Relaxed structures: R-3m GeSb2Te4(0001) on F-43m SiC(110)

4 cells of GeSb2Te4(0001) on 5 of SiC(110), with [1-210] along [001]; the film is strained by +4.2% and +2.1% in the plane and −3.8% along its normal. The learned potential PET-MAD placed the film on the substrate, for up to three pairs of terminations. DFT then relaxed up to 6 Å on each side of the interface, with the rest of the substrate held and the rest of the film rigid, and the same atoms of each slab alone.

The strained slab of R-3m GeSb2Te4(0001) alone (8 Ge, 16 Sb and 32 Te atoms), relaxed in r2SCAN+rVV10:
56
Lattice="0 4.3503 0 -15.3808 0 0 0 0 38.4" pbc="T T F"
Te -14.123 2.127 7.36
Te -6.432 2.127 7.36
Te -10.277 4.303 7.36
Te -2.587 4.303 7.36
Sb -9.004 2.14 8.996
Sb -1.314 2.14 8.996
Sb -12.85 4.315 8.996
Sb -5.159 4.315 8.996
Te -11.521 2.128 10.956
Te -3.831 2.128 10.956
Te -15.366 4.303 10.956
Te -7.676 4.303 10.956
Ge -14.096 2.144 12.584
Ge -6.405 2.144 12.584
Ge -10.251 4.319 12.584
Ge -2.56 4.319 12.584
Te -8.935 2.126 14.236
Te -1.244 2.126 14.236
Te -12.78 4.301 14.236
Te -5.09 4.301 14.236
Sb -11.514 2.14 16.179
Sb -3.824 2.14 16.179
Sb -15.359 4.315 16.179
Sb -7.669 4.315 16.179
Te -14.055 2.132 17.81
Te -6.364 2.132 17.81
Te -10.21 4.307 17.81
Te -2.519 4.307 17.81
Te -8.961 2.13 20.583
Te -1.271 2.13 20.583
Te -12.806 4.305 20.583
Te -5.116 4.305 20.583
Sb -11.537 2.143 22.218
Sb -3.847 2.143 22.218
Sb -7.692 4.318 22.218
Sb -0.001 4.318 22.218
Te -14.072 2.129 24.159
Te -6.381 2.129 24.159
Te -10.226 4.304 24.159
Te -2.536 4.304 24.159
Ge -8.969 2.144 25.814
Ge -1.278 2.144 25.814
Ge -12.814 4.319 25.814
Ge -5.124 4.319 25.814
Te -11.477 2.13 27.445
Te -3.786 2.13 27.445
Te -15.322 4.305 27.445
Te -7.631 4.305 27.445
Sb -14.043 2.143 29.405
Sb -6.352 2.143 29.405
Sb -10.197 4.319 29.405
Sb -2.507 4.319 29.405
Te -8.881 2.129 31.04
Te -1.191 2.129 31.04
Te -12.726 4.304 31.04
Te -5.036 4.304 31.04
